Relaxed structures: I-42m Cu2HgSiTe4(001) on F-43m InP(110)

2 cells of Cu2HgSiTe4(001) on 3 of InP(110), with [010] along [001]; the film is strained by +2.0% and −3.8% in the plane and +1.3% along its normal. The learned potential PET-MAD placed the film on the substrate, for up to three pairs of terminations. DFT then relaxed up to 6 Å on each side of the interface, with the rest of the substrate held and the rest of the film rigid, and the same atoms of each slab alone.

The interface (16 Cu, 8 Hg, 33 In, 33 P, 8 Si and 32 Te atoms), relaxed in r2SCAN+rVV10:
130
Lattice="0 5.886 0 -12.4861 0 0 0 0 60.48" pbc="T T F"
P -10.407 4.235 7.631
P -6.245 4.235 7.631
P -2.083 4.235 7.631
In -8.327 5.468 8.292
In -4.165 5.468 8.292
In -0.003 5.468 8.292
In -10.403 2.93 9.851
In -6.24 2.93 9.851
In -2.079 2.93 9.851
P -12.484 1.466 9.951
P -8.322 1.466 9.951
P -4.16 1.466 9.951
P -10.404 4.383 11.985
P -6.242 4.383 11.985
P -2.08 4.383 11.985
In -12.484 5.865 12.045
In -8.322 5.865 12.045
In -4.16 5.865 12.045
P -8.324 1.472 14.091
P -4.162 1.472 14.091
P 0 1.472 14.091
In -10.405 2.943 14.091
In -6.243 2.943 14.091
In -2.081 2.943 14.091
In -8.324 0 16.172
In -4.162 0 16.172
In 0 0 16.172
P -10.405 4.415 16.172
P -6.243 4.415 16.172
P -2.081 4.415 16.172
P -8.324 1.472 18.253
P -4.162 1.472 18.253
P 0 1.472 18.253
In -10.405 2.943 18.253
In -6.243 2.943 18.253
In -2.081 2.943 18.253
In -8.324 0 20.334
In -4.162 0 20.334
In 0 0 20.334
P -10.405 4.415 20.334
P -6.243 4.415 20.334
P -2.081 4.415 20.334
P -8.324 1.472 22.415
P -4.162 1.472 22.415
P 0 1.472 22.415
In -10.405 2.943 22.415
In -6.243 2.943 22.415
In -2.081 2.943 22.415
In -12.476 0.026 24.51
P -10.424 4.393 24.533
P -6.26 4.432 24.456
P -2.067 4.421 24.485
In -8.36 5.883 24.498
In -4.155 5.861 24.461
P -4.157 1.462 26.531
In -6.23 2.918 26.491
P -8.342 1.508 26.579
P -0.034 1.535 26.599
In -2.129 2.99 26.594
In -10.416 2.984 26.692
In -4.123 5.629 28.373
In -0.117 5.609 28.357
In -8.283 5.736 28.493
P -6.234 4.283 28.6
P -2.137 4.185 28.828
P -10.419 4.44 28.792
Cu -5.842 3.629 30.663
Cu -11.507 4.041 30.729
Te -4.239 1.917 31.426
Te -10.471 1.925 31.565
Te -0.891 5.478 31.629
Te -7.284 5.431 31.69
Hg -2.628 3.679 33.022
Si -5.72 0.822 33.21
Hg -8.975 3.672 33.156
Si -11.933 0.819 33.289
Te -7.132 2.222 34.798
Te -0.911 2.229 34.802
Te -4.252 5.313 34.755
Te -10.502 5.336 34.863
Cu -8.819 0.83 36.157
Cu -2.576 0.83 36.157
Cu -11.941 3.77 36.195
Cu -5.697 3.77 36.195
Te -7.389 5.13 37.55
Te -1.146 5.13 37.55
Te -10.248 2.414 37.55
Te -4.005 2.414 37.55
Hg -11.942 0.831 39.182
Hg -5.699 0.831 39.182
Si -8.818 3.772 39.155
Si -2.575 3.772 39.155
Te -7.403 2.427 40.782
Te -1.16 2.427 40.782
Te -10.236 5.117 40.778
Te -3.993 5.117 40.778
Cu -11.941 3.773 42.133
Cu -5.698 3.773 42.133
Cu -8.819 0.827 42.171
Cu -2.576 0.827 42.171
Te -10.511 2.187 43.525
Te -4.268 2.187 43.525
Te -7.127 5.357 43.526
Te -0.883 5.357 43.526
Si -11.94 0.829 45.13
Si -5.697 0.829 45.13
Hg -8.821 3.774 45.157
Hg -2.578 3.774 45.157
Te -7.114 2.174 46.753
Te -0.871 2.174 46.753
Te -10.525 5.37 46.758
Te -4.282 5.37 46.758
Cu -8.819 0.83 48.109
Cu -2.576 0.83 48.109
Cu -11.941 3.77 48.146
Cu -5.697 3.77 48.146
Te -10.252 2.392 49.5
Te -4.009 2.392 49.5
Te -7.389 5.152 49.498
Te -1.146 5.152 49.498
Si -8.819 3.773 51.081
Si -2.576 3.773 51.081
Hg -11.95 0.828 51.21
Hg -5.707 0.828 51.21
Te -7.248 2.676 52.744
Te -1.005 2.676 52.744
Te -10.37 4.896 52.744
Te -4.127 4.896 52.744
Cu -8.819 0.85 52.867
Cu -2.576 0.85 52.867

The strained slab of I-42m Cu2HgSiTe4(001) alone (16 Cu, 8 Hg, 8 Si and 32 Te atoms), relaxed in r2SCAN+rVV10:
64
Lattice="0 5.886 0 -12.4861 0 0 0 0 34.56" pbc="T T F"
Cu -11.953 3.795 6.556
Cu -5.708 3.782 6.572
Te -10.389 1.977 6.696
Te -4.138 1.97 6.704
Te -7.272 5.601 6.696
Te -1.036 5.609 6.696
Hg -8.833 3.79 8.262
Hg -2.587 3.791 8.267
Si -11.951 0.846 8.361
Si -5.71 0.843 8.366
Te -7.143 2.226 9.951
Te -0.899 2.223 9.954
Te -4.276 5.349 9.954
Te -10.52 5.351 9.954
Cu -8.831 0.846 11.304
Cu -2.588 0.846 11.304
Cu -11.953 3.786 11.341
Cu -5.71 3.786 11.341
Te -10.26 2.43 12.697
Te -4.017 2.43 12.697
Te -7.401 5.146 12.696
Te -1.158 5.146 12.696
Hg -11.954 0.847 14.328
Hg -5.712 0.847 14.328
Si -8.83 3.788 14.301
Si -2.587 3.788 14.301
Te -7.416 2.443 15.928
Te -1.173 2.443 15.928
Te -10.248 5.133 15.924
Te -4.005 5.133 15.924
Cu -8.831 0.843 17.317
Cu -2.588 0.843 17.317
Cu -11.953 3.789 17.279
Cu -5.71 3.789 17.279
Te -10.523 2.203 18.671
Te -4.28 2.203 18.671
Te -7.139 5.373 18.672
Te -0.896 5.373 18.672
Si -11.952 0.845 20.277
Si -5.709 0.845 20.277
Hg -8.833 3.79 20.303
Hg -2.59 3.79 20.303
Te -7.126 2.19 21.899
Te -0.883 2.19 21.899
Te -10.537 5.386 21.904
Te -4.294 5.386 21.904
Cu -8.831 0.846 23.254
Cu -2.588 0.846 23.254
Cu -11.953 3.786 23.292
Cu -5.71 3.786 23.292
Te -10.264 2.408 24.646
Te -4.021 2.408 24.646
Te -7.401 5.168 24.644
Te -1.158 5.168 24.644
Si -8.831 3.789 26.227
Si -2.588 3.789 26.227
Hg -11.962 0.844 26.356
Hg -5.719 0.844 26.356
Te -7.26 2.692 27.89
Te -1.017 2.692 27.89
Te -10.382 4.912 27.89
Te -4.139 4.912 27.89
Cu -8.831 0.866 28.013
Cu -2.588 0.866 28.013
